Relaxed structures from a DFT study of an O vacancy near the interface of orthorhombic Hf0.5Zr0.5O2(100) on amorphous SiO2

They can include metastable forms and reference structures, such as a clean host or a free molecule. Learned potentials proposed many of the starting structures, and made any amorphous part.

A periodic cell (Hf25O173Si37Zr25, charge +1, net moment 1 μB), relaxed in r2SCAN:
260
Lattice="11.3069 0 0 0.0483 11.343 0 0 0 25.8547" pbc="T T T"
O 9.673 8.001 0
O 11.144 10.299 0.043
O 2.873 6.014 0.134
O 6.715 1.097 0.172
O 4.937 7.659 0.219
O 7.252 8.861 0.249
O 9.297 1.912 0.266
O 0.349 6.809 0.304
O 4.806 4.09 0.418
O 2.421 10.913 0.35
Zr 9.142 4.141 0.937
Hf 1.112 5.01 0.947
Zr 2.344 1.844 0.981
Hf 3.524 9.273 1.005
Zr 11.268 8.623 1.193
Hf 5.974 2.84 1.334
Zr 4.624 5.841 1.289
Zr 6.784 10.694 1.261
Hf 10.414 0.627 1.445
Hf 8.217 7.396 1.382
O 8.733 10.795 1.746
O 10.938 3.701 1.821
O 6.588 6.174 1.821
O 1.842 8.479 1.877
O 7.697 3.337 2.42
O 2.055 3.376 2.436
O 5.307 10.114 2.439
O 0.876 1.103 2.463
O 3.159 5.593 2.632
O 8.894 5.62 2.566
O 4.14 7.931 2.641
O 9.886 7.943 2.553
O 6.27 1.158 2.705
O 10.988 10.252 2.685
O 0.683 6.143 2.919
O 7.462 8.657 2.947
O 5.276 4.051 2.975
O 2.98 10.858 2.969
O 9.744 1.646 3.106
Zr 0.238 2.87 3.631
Zr 7.056 5.134 3.647
Zr 2.409 7.345 3.626
Zr 4.569 0.475 3.73
Zr 9.23 9.701 3.73
Hf 7.899 1.825 4.019
Hf 3.428 4.1 4.014
Hf 10.293 6.316 4.013
Hf 5.641 8.583 3.959
Hf 1.225 10.905 3.978
O 3.5 2.025 4.416
O 5.8 6.535 4.441
O 10.316 4.256 4.505
O 1.24 8.832 4.485
O 8.001 11.112 4.457
O 0.49 1.294 5.032
O 7.266 3.566 5.047
O 2.742 5.828 5.112
O 9.558 8.102 5.051
O 5.046 10.324 5.056
O 1.668 3.569 5.22
O 8.456 5.839 5.21
O 6.159 1.294 5.347
O 3.927 8.09 5.255
O 10.68 10.404 5.264
O 9.131 2.016 5.732
O 4.671 4.265 5.709
O 0.184 6.545 5.7
O 6.96 8.82 5.654
O 2.502 11.114 5.67
Zr 2.292 1.826 6.295
Zr 9.088 4.092 6.305
Zr 4.558 6.358 6.294
Zr 0.054 8.652 6.275
Zr 6.843 10.893 6.315
Hf 10.35 0.657 6.621
Hf 8.111 7.436 6.598
Hf 3.627 9.686 6.633
Hf 5.84 2.894 6.674
Hf 1.351 5.151 6.659
O 10.936 3.982 7.147
O 6.42 6.242 7.095
O 1.908 8.575 7.12
O 8.674 10.843 7.146
O 4.123 1.748 7.174
O 0.825 1.142 7.597
O 9.883 7.968 7.638
O 7.612 3.445 7.717
O 3.133 5.672 7.692
O 5.389 10.244 7.667
O 8.77 5.703 7.839
O 11.022 10.241 7.826
O 1.98 3.411 7.935
O 4.263 7.993 7.863
O 6.515 1.172 7.984
O 0.739 6.276 8.336
O 7.499 8.584 8.311
O 9.752 1.769 8.408
O 5.223 3.965 8.42
O 3.046 10.831 8.366
Zr 6.932 5.236 8.925
Zr 2.493 7.448 8.895
Zr 9.204 9.757 8.899
Zr 4.737 0.657 8.981
Zr 0.167 2.907 8.964
Hf 10.2 6.442 9.187
Hf 1.204 10.847 9.157
Hf 5.69 8.723 9.303
Hf 7.92 1.946 9.365
Hf 3.41 4.057 9.365
O 1.192 8.789 9.641
O 5.686 6.627 9.677
O 10.294 4.377 9.814
O 3.511 1.986 9.984
O 8.261 11.293 9.95
O 0.609 1.236 10.119
O 9.596 8.18 10.232
O 2.715 5.846 10.264
O 5.135 10.482 10.269
O 7.291 3.725 10.418
O 8.402 6.002 10.403
O 10.7 10.406 10.37
O 3.883 8.223 10.542
O 6.175 1.477 10.643
O 1.591 3.568 10.633
O 7.018 8.973 10.932
O 11.302 6.57 11.018
O 9.161 2.227 11.141
O 4.65 4.316 11.056
O 2.245 10.858 11.125
Zr 2.172 1.573 11.533
Zr 9.033 4.306 11.508
Zr 4.446 6.426 11.463
Zr 0.135 8.693 11.459
Hf 10.009 0.442 11.684
Zr 6.737 10.983 11.7
Hf 8.237 7.588 11.845
Hf 1.224 5.295 11.871
Hf 5.898 3.07 12.137
O 6.381 6.413 12.157
O 1.836 8.247 12.283
Hf 3.357 9.536 12.322
O 10.862 4.017 12.52
O 0.271 1.51 12.629
O 8.471 11.136 12.588
O 3.003 5.835 12.851
O 9.891 8.218 12.888
O 3.477 1.008 12.97
O 8.778 5.842 13
O 10.986 10.359 12.955
O 5.172 10.41 13.108
O 6.087 1.292 13.16
O 7.451 3.843 13.238
O 4.613 7.782 13.186
O 1.895 3.304 13.279
Si 0.279 2.904 13.429
O 7.288 8.334 13.524
O 4.531 3.449 13.595
Si 6.106 7.28 13.576
Si 4.794 0.525 13.807
O 0.791 5.882 13.789
Si 10.342 9.31 14.031
Si 7.816 5.188 14.161
O 2.699 9.891 14.175
Si 2.271 6.149 14.344
Si 3.159 3.532 14.406
O 6.493 6.066 14.622
O 0.312 8.738 14.823
O 11.04 2.717 14.885
O 9.21 9.63 15.137
O 2.881 4.909 15.195
O 2.543 7.471 15.203
Si 1.879 8.955 15.192
O 4.747 0.68 15.431
O 2.855 2.366 15.49
O 8.701 4.998 15.491
O 0.369 0.308 15.976
Si 11.075 1.784 16.206
Si 4.088 1.84 16.394
O 9.53 7.37 16.446
O 9.523 1.594 16.607
O 5.056 3.15 16.563
Si 9.226 8.96 16.631
Si 9.421 5.783 16.73
O 1.795 9.573 16.706
O 10.818 5.027 17.056
Si 0.556 10.516 17.154
O 0.566 2.645 17.317
O 7.501 3.069 17.353
O 7.8 9.158 17.423
O 10.462 9.7 17.399
Si 6.038 3.569 17.782
O 3.65 1.409 17.901
Si 8.719 2.175 17.878
Si 11.106 3.825 18.122
O 8.634 5.575 18.109
O 6.092 5.146 18.175
O 0.811 0.014 18.508
O 8.124 0.929 18.7
O 9.759 3.109 18.715
Si 7.103 8.918 18.895
Si 7.342 5.81 19.01
O 5.559 2.723 19.077
O 5.492 9.08 19.182
O 0.706 4.344 19.329
O 7.32 7.382 19.297
Si 4.239 1.838 19.37
O 1.354 6.907 19.702
O 7.84 9.94 19.91
Si 8.48 0.049 20
Si 0.348 10.962 19.99
O 0.6 9.385 20.073
O 4.668 0.507 20.155
O 10.103 11.252 20.163
O 3.305 2.65 20.441
O 7.491 5.065 20.432
Si 1.185 5.442 20.378
O 3.125 8.763 20.442
Si 1.595 8.25 20.581
Si 4.735 8.805 20.61
O 2.616 5.075 21.006
O 1.052 0.458 21.137
O 5.091 4.38 21.207
O 7.97 0.862 21.276
O 5.224 7.437 21.337
Si 3.592 3.899 21.469
O 0.159 5.557 21.634
Si 4.703 0.142 21.736
Si 6.598 4.62 21.696
O 5.145 9.93 21.711
O 1.103 7.955 22.106
O 7.233 3.258 22.268
O 3.29 0.332 22.448
Si 7.233 1.663 22.425
Si 1.725 0.633 22.578
O 5.734 1.081 22.554
O 6.516 5.764 22.847
Si 0.453 6.636 22.81
Si 5.482 7.013 22.879
O 3.461 3.653 23.081
O 1.491 2.107 23.208
O 4.096 6.676 23.632
O 10.407 6.798 23.675
O 6.18 8.213 23.744
O 1.18 10.921 23.673
O 8.079 1.397 23.79
O 1.608 6.187 23.841
Si 2.593 2.841 24.184
Si 2.823 6.933 24.625
O 3.388 1.753 25.085
O 2.656 8.465 25.131
Si 5.877 8.68 25.238
Si 7.914 1.919 25.276
Si 10.2 6.464 25.258
Si 1.103 11.104 25.257
O 1.884 3.571 25.514
O 10.707 4.818 25.523
O 7.418 3.427 25.645
O 5.198 10.109 25.625
O 0.593 1.245 25.794
O 8.652 5.902 25.798

A periodic cell (Hf25O173Si37Zr25, charge +2), relaxed in r2SCAN:
260
Lattice="11.3069 0 0 0.0483 11.343 0 0 0 25.8547" pbc="T T T"
O 2.954 5.933 0.004
O 4.986 7.651 0.15
O 9.743 7.917 0.075
O 6.772 1.047 0.181
O 9.352 1.895 0.213
O 5.123 4.428 0.16
O 7.297 8.908 0.161
O 11.187 10.138 0.194
O 2.497 10.869 0.18
O 0.431 6.726 0.297
Hf 1.228 4.887 0.769
Hf 3.538 9.153 0.796
Zr 9.151 4.125 0.932
Hf 5.872 2.894 1.018
Zr 2.219 1.528 1.195
Zr 4.554 5.877 1.332
Hf 8.138 7.401 1.305
Zr 6.634 10.646 1.317
Hf 10.279 0.507 1.404
Zr 11.267 8.404 1.424
O 8.591 10.859 1.791
O 11.009 3.919 1.879
O 6.527 6.282 1.86
O 1.898 8.825 1.941
O 7.511 3.375 2.287
O 2.747 5.546 2.448
O 5.006 10.136 2.416
O 0.58 1.089 2.471
O 2.072 3.134 2.502
O 5.976 1.25 2.617
O 8.837 5.591 2.551
O 4.104 7.784 2.558
O 9.598 7.989 2.597
O 2.826 0.268 2.77
O 5.064 4.189 2.772
O 7.263 8.864 2.793
O 10.854 10.196 2.758
O 0.491 6.793 2.931
O 9.603 1.795 3.001
Zr 0.106 2.892 3.633
Zr 6.975 5.156 3.581
Zr 2.345 7.436 3.62
Zr 9.079 9.733 3.755
Zr 4.511 0.548 3.875
Hf 7.781 1.885 3.925
Hf 5.56 8.599 3.91
Hf 3.321 4.154 3.963
Hf 10.157 6.402 4.038
Hf 1.13 10.969 3.97
O 5.757 6.579 4.417
O 7.896 11.21 4.409
O 10.302 4.357 4.502
O 1.309 8.987 4.542
O 3.595 2.192 4.552
O 0.469 1.323 5.02
O 7.193 3.591 4.963
O 2.694 5.886 5.025
O 9.522 8.157 5.075
O 5.043 10.327 5.051
O 1.589 3.623 5.197
O 8.363 5.881 5.191
O 3.875 8.142 5.217
O 6.096 1.331 5.348
O 10.646 10.468 5.259
O 6.99 8.871 5.544
O 2.612 11.223 5.505
O 9.102 2.077 5.638
O 4.648 4.364 5.65
O 0.148 6.619 5.679
Zr 2.266 1.909 6.288
Zr 9.034 4.126 6.282
Zr 4.52 6.401 6.264
Zr 11.321 8.715 6.284
Zr 6.809 10.932 6.314
Hf 10.293 0.725 6.613
Hf 5.76 2.96 6.643
Hf 1.286 5.212 6.635
Hf 8.059 7.486 6.604
Hf 3.582 9.732 6.621
O 10.88 4.036 7.129
O 6.369 6.319 7.088
O 1.867 8.654 7.122
O 8.644 10.894 7.112
O 4.076 1.828 7.204
O 0.791 1.182 7.564
O 3.072 5.736 7.633
O 9.845 8.013 7.637
O 5.344 10.29 7.643
O 7.548 3.492 7.658
O 8.727 5.745 7.823
O 4.221 8.047 7.843
O 10.976 10.296 7.821
O 1.935 3.469 7.919
O 6.475 1.216 7.966
O 0.699 6.327 8.316
O 7.449 8.662 8.263
O 2.999 10.903 8.309
O 9.706 1.831 8.367
O 5.176 4.037 8.387
Zr 6.897 5.274 8.914
Zr 2.464 7.481 8.887
Zr 9.17 9.798 8.897
Zr 4.711 0.7 8.975
Zr 0.139 2.949 8.957
Hf 1.172 10.888 9.146
Hf 10.165 6.48 9.182
Hf 5.652 8.76 9.301
Hf 7.881 1.979 9.35
Hf 3.378 4.083 9.37
O 1.168 8.832 9.626
O 5.666 6.67 9.666
O 10.277 4.415 9.804
O 8.218 11.33 9.916
O 3.486 2.025 9.982
O 0.585 1.278 10.099
O 2.699 5.877 10.242
O 9.567 8.22 10.22
O 5.1 10.518 10.253
O 7.275 3.756 10.385
O 8.379 6.033 10.394
O 10.669 10.448 10.364
O 3.86 8.254 10.533
O 6.147 1.511 10.633
O 1.567 3.603 10.628
O 6.998 9.002 10.907
O 4.635 4.343 11.043
O 11.285 6.606 11.001
O 9.143 2.252 11.116
O 2.22 10.89 11.11
Zr 0.118 8.729 11.448
Zr 2.155 1.597 11.536
Zr 9.016 4.331 11.499
Zr 4.43 6.457 11.461
Hf 9.997 0.476 11.692
Zr 6.71 11.01 11.69
Hf 8.223 7.619 11.845
Hf 1.199 5.331 11.872
Hf 5.88 3.096 12.142
O 6.366 6.433 12.15
O 1.815 8.277 12.272
Hf 3.333 9.566 12.332
O 10.85 4.037 12.526
O 0.26 1.539 12.619
O 8.448 11.16 12.566
O 2.985 5.861 12.839
O 9.894 8.236 12.88
O 3.458 1.015 12.97
O 8.773 5.867 12.986
O 10.976 10.383 12.954
O 5.162 10.427 13.095
O 6.062 1.313 13.155
O 7.45 3.866 13.216
O 4.604 7.8 13.184
O 1.905 3.312 13.279
Si 0.286 2.929 13.433
O 7.274 8.361 13.508
O 4.53 3.471 13.599
Si 6.099 7.297 13.574
Si 4.777 0.534 13.813
O 0.784 5.901 13.793
Si 10.362 9.315 14.032
Si 7.827 5.202 14.157
O 2.703 9.907 14.189
Si 2.268 6.167 14.345
Si 3.162 3.541 14.421
O 6.512 6.087 14.619
O 0.335 8.755 14.822
O 11.11 2.716 14.903
O 9.238 9.601 15.149
O 2.88 4.926 15.19
O 2.553 7.484 15.205
Si 1.894 8.971 15.221
O 4.727 0.661 15.438
O 2.892 2.39 15.526
O 8.732 4.973 15.469
O 0.426 0.297 16.037
Si 11.153 1.786 16.226
Si 4.1 1.812 16.439
O 9.611 7.314 16.45
O 9.598 1.634 16.614
O 5.128 3.064 16.644
Si 9.296 8.904 16.628
Si 9.475 5.726 16.72
O 1.819 9.568 16.745
O 10.878 4.983 17.054
Si 0.584 10.509 17.224
O 0.667 2.633 17.329
O 7.862 9.066 17.393
O 10.502 9.664 17.425
O 7.557 2.931 17.522
O 3.637 1.375 17.947
Si 6.088 3.439 17.894
Si 8.855 2.112 17.96
Si 11.207 3.808 18.14
O 8.671 5.464 18.077
O 6.136 5.021 18.268
O 0.785 0.004 18.599
O 8.436 0.785 18.755
O 9.884 3.08 18.773
Si 7.242 8.805 18.878
Si 7.42 5.7 19.035
O 5.629 8.967 19.125
O 5.582 2.57 19.17
O 0.839 4.336 19.321
O 7.451 7.274 19.304
Si 4.24 1.711 19.443
O 1.645 6.814 19.801
O 8.032 9.789 19.888
O 0.841 9.34 20.105
Si 0.489 10.906 20.124
Si 8.697 11.241 20.076
O 4.582 0.322 20.176
Si 1.292 5.367 20.447
O 7.58 4.955 20.46
O 3.328 8.71 20.539
O 10.245 11.109 20.461
O 3.392 2.503 20.608
Si 1.802 8.188 20.648
Si 4.943 8.683 20.578
O 5.134 4.34 21.228
O 1.258 0.406 21.255
O 7.932 0.697 21.264
O 2.575 4.845 21.267
O 5.402 7.292 21.276
Si 3.695 3.761 21.617
O 0.141 5.592 21.578
O 5.508 9.797 21.623
Si 6.662 4.512 21.706
Si 4.849 11.251 21.73
O 1.234 7.909 22.157
O 7.246 3.119 22.259
Si 7.232 1.525 22.412
O 5.704 0.985 22.543
O 3.472 11.049 22.536
Si 1.954 0.315 22.71
Si 0.476 6.609 22.794
Si 5.582 6.899 22.834
O 6.603 5.643 22.878
O 3.756 3.503 23.256
O 4.134 6.618 23.496
O 2.141 1.653 23.607
O 10.454 6.81 23.687
O 6.245 8.125 23.695
O 1.079 10.723 23.687
O 8.089 1.246 23.771
O 1.615 6.045 23.801
Si 3.057 2.691 24.472
Si 2.868 6.818 24.486
O 2.669 8.344 25.018
Si 7.961 1.836 25.237
Si 5.936 8.663 25.155
Si 10.249 6.415 25.258
Si 1.047 10.949 25.27
O 1.995 3.397 25.525
O 7.463 3.358 25.522
O 10.711 4.755 25.451
O 5.214 10.081 25.554
O 3.955 1.996 25.736
O 0.577 1.106 25.833
O 8.662 5.863 25.793

A periodic cell (Hf25O173Si37Zr25), relaxed in r2SCAN:
260
Lattice="11.3069 0 0 0.0483 11.343 0 0 0 25.8547" pbc="T T T"
O 2.946 5.996 0.042
O 5.047 7.606 0.145
O 9.744 7.937 0.078
O 6.705 1.082 0.209
O 7.333 8.889 0.169
O 11.24 10.127 0.182
O 9.306 1.902 0.287
O 0.425 6.731 0.257
O 2.512 10.799 0.305
O 4.898 4.159 0.363
Hf 1.182 4.88 0.791
Hf 3.608 9.134 0.832
Zr 9.098 4.157 0.934
Zr 2.535 1.46 1.319
Hf 5.848 2.793 1.34
Zr 4.596 5.828 1.312
Zr 6.73 10.664 1.296
Hf 10.402 0.543 1.392
Hf 8.168 7.413 1.353
Zr 11.307 8.415 1.385
O 8.702 10.8 1.766
O 10.947 3.886 1.873
O 6.559 6.231 1.855
O 1.945 8.659 1.892
O 7.597 3.378 2.413
O 5.112 10.14 2.368
O 0.717 1.097 2.489
O 2.04 3.228 2.47
O 2.9 5.554 2.5
O 8.857 5.632 2.574
O 4.177 7.813 2.579
O 9.697 7.984 2.602
O 10.954 10.207 2.749
O 6.417 1.092 2.756
O 2.842 0.013 2.922
O 5.189 4.181 2.945
O 0.556 6.648 2.921
O 7.335 8.835 2.852
O 9.707 1.72 3.061
Zr 0.17 2.889 3.597
Zr 7.02 5.169 3.634
Zr 2.394 7.405 3.6
Zr 4.628 0.655 3.702
Zr 9.172 9.759 3.725
Hf 5.583 8.643 3.924
Hf 7.915 1.886 4.003
Hf 3.358 4.119 3.967
Hf 10.212 6.39 4.036
Hf 1.172 10.97 4.005
O 10.318 4.338 4.521
O 5.801 6.604 4.459
O 1.307 8.931 4.523
O 8.044 11.191 4.531
O 3.569 2.133 4.56
O 7.252 3.611 5.047
O 5.027 10.372 5.01
O 0.471 1.339 5.052
O 2.728 5.868 5.051
O 9.54 8.157 5.074
O 1.624 3.616 5.219
O 8.41 5.894 5.225
O 3.896 8.141 5.228
O 10.671 10.448 5.288
O 6.143 1.35 5.362
O 6.963 8.877 5.613
O 9.152 2.09 5.741
O 4.664 4.341 5.697
O 0.166 6.602 5.707
O 2.489 11.177 5.676
Zr 2.283 1.883 6.296
Zr 9.073 4.144 6.301
Zr 4.55 6.398 6.256
Zr 0.05 8.699 6.272
Zr 6.826 10.939 6.296
Hf 10.331 0.703 6.627
Hf 1.325 5.197 6.638
Hf 8.083 7.495 6.598
Hf 3.613 9.739 6.6
Hf 5.807 2.955 6.661
O 6.396 6.306 7.111
O 1.898 8.629 7.132
O 4.102 1.822 7.223
O 10.918 4.04 7.166
O 8.65 10.901 7.177
O 0.801 1.187 7.608
O 9.865 8.017 7.646
O 5.365 10.293 7.648
O 7.586 3.494 7.713
O 3.103 5.725 7.66
O 8.752 5.751 7.843
O 11.008 10.279 7.835
O 1.963 3.459 7.942
O 4.251 8.041 7.854
O 6.499 1.216 7.993
O 0.725 6.324 8.336
O 7.477 8.641 8.307
O 9.736 1.818 8.424
O 5.205 4.031 8.422
O 3.034 10.88 8.363
Zr 6.917 5.282 8.917
Zr 2.484 7.484 8.876
Zr 9.194 9.798 8.895
Zr 4.72 0.699 8.972
Zr 0.156 2.945 8.963
Hf 1.194 10.886 9.148
Hf 10.187 6.484 9.18
Hf 5.668 8.763 9.291
Hf 7.9 1.987 9.357
Hf 3.398 4.091 9.361
O 1.187 8.824 9.644
O 5.673 6.672 9.688
O 10.286 4.416 9.823
O 3.505 2.028 10.005
O 8.259 11.337 9.975
O 0.609 1.271 10.12
O 9.584 8.215 10.235
O 2.711 5.878 10.256
O 5.131 10.517 10.259
O 7.279 3.761 10.414
O 8.389 6.038 10.404
O 10.689 10.442 10.37
O 6.164 1.513 10.648
O 1.577 3.603 10.645
O 3.871 8.261 10.551
O 7.006 9.002 10.935
O 11.295 6.605 11.017
O 4.641 4.348 11.063
O 2.233 10.885 11.128
O 9.144 2.262 11.152
Zr 0.128 8.727 11.447
Zr 2.158 1.603 11.534
Zr 9.025 4.337 11.501
Zr 4.439 6.458 11.462
Hf 9.979 0.47 11.682
Zr 6.729 11.012 11.689
Hf 8.226 7.618 11.841
Hf 1.21 5.327 11.868
Hf 5.887 3.095 12.129
O 6.375 6.427 12.163
O 1.821 8.273 12.291
Hf 3.34 9.562 12.314
O 10.852 4.045 12.53
O 0.25 1.533 12.623
O 8.455 11.159 12.605
O 2.991 5.853 12.85
O 9.89 8.234 12.884
O 3.456 1.015 12.978
O 8.774 5.865 13
O 10.974 10.384 12.954
O 5.163 10.422 13.091
O 6.067 1.312 13.16
O 7.442 3.861 13.235
O 4.608 7.791 13.199
O 1.885 3.308 13.295
Si 0.265 2.922 13.429
O 7.282 8.349 13.53
O 4.522 3.46 13.599
Si 6.104 7.292 13.581
Si 4.779 0.53 13.797
O 0.785 5.896 13.799
Si 10.344 9.323 14.024
Si 7.818 5.2 14.156
O 2.703 9.902 14.185
Si 2.267 6.159 14.345
Si 3.153 3.536 14.414
O 6.504 6.082 14.632
O 0.313 8.758 14.825
O 11.028 2.715 14.886
O 9.209 9.616 15.134
O 2.877 4.918 15.197
O 2.537 7.479 15.212
Si 1.88 8.967 15.198
O 4.73 0.652 15.425
O 2.865 2.374 15.508
O 8.718 4.98 15.477
O 0.386 0.301 15.972
Si 11.094 1.778 16.202
Si 4.087 1.804 16.401
O 9.553 7.342 16.451
O 9.553 1.573 16.634
O 5.09 3.082 16.589
Si 9.24 8.934 16.618
Si 9.441 5.752 16.72
O 1.795 9.576 16.719
O 10.844 5.012 17.064
Si 0.551 10.516 17.162
O 0.602 2.64 17.299
O 7.528 2.976 17.433
O 7.809 9.115 17.4
O 10.461 9.69 17.393
Si 6.056 3.475 17.825
O 3.643 1.353 17.904
Si 8.783 2.124 17.937
Si 11.153 3.81 18.126
O 8.638 5.506 18.08
O 6.095 5.058 18.193
O 0.755 0.037 18.517
O 9.819 3.088 18.741
O 8.27 0.859 18.781
Si 7.139 8.85 18.874
Si 7.356 5.734 18.998
O 5.568 2.61 19.104
O 5.53 9.02 19.155
O 0.771 4.307 19.326
O 7.349 7.31 19.262
Si 4.232 1.741 19.389
O 1.534 6.808 19.727
O 0.742 9.294 19.897
O 7.895 9.843 19.898
Si 0.411 10.86 20.002
Si 8.608 11.276 20.066
O 4.618 0.391 20.166
O 10.169 11.07 20.3
O 7.513 4.978 20.408
Si 1.244 5.369 20.419
O 3.318 2.554 20.466
O 3.212 8.711 20.514
Si 1.681 8.188 20.56
Si 4.825 8.732 20.607
O 2.602 4.922 21.14
O 1.158 0.275 21.174
O 5.112 4.284 21.229
O 8.008 0.709 21.344
O 5.335 7.351 21.286
Si 3.629 3.763 21.54
O 0.14 5.574 21.593
Si 4.74 0.03 21.749
Si 6.636 4.513 21.68
O 5.293 9.85 21.69
O 1.059 7.977 22.05
O 7.295 3.152 22.217
O 3.353 0.089 22.534
O 5.74 1.03 22.528
Si 7.261 1.566 22.45
Si 1.79 0.432 22.645
O 6.598 5.667 22.82
Si 0.442 6.649 22.778
Si 5.575 6.921 22.833
O 3.563 3.44 23.129
O 1.601 1.906 23.266
O 4.167 6.582 23.534
O 1.645 6.176 23.735
O 10.422 6.809 23.677
O 6.271 8.131 23.682
O 1.176 10.754 23.726
O 8.063 1.322 23.837
Si 2.631 2.715 24.267
Si 2.891 6.855 24.511
O 2.76 8.396 24.987
Si 5.975 8.646 25.161
O 3.419 1.788 25.335
Si 7.909 1.899 25.314
O 1.798 3.658 25.292
Si 10.216 6.434 25.26
Si 1.117 10.983 25.316
O 10.642 4.785 25.474
O 5.257 10.06 25.535
O 7.435 3.413 25.616
O 0.61 1.113 25.835
O 8.615 5.915 25.789
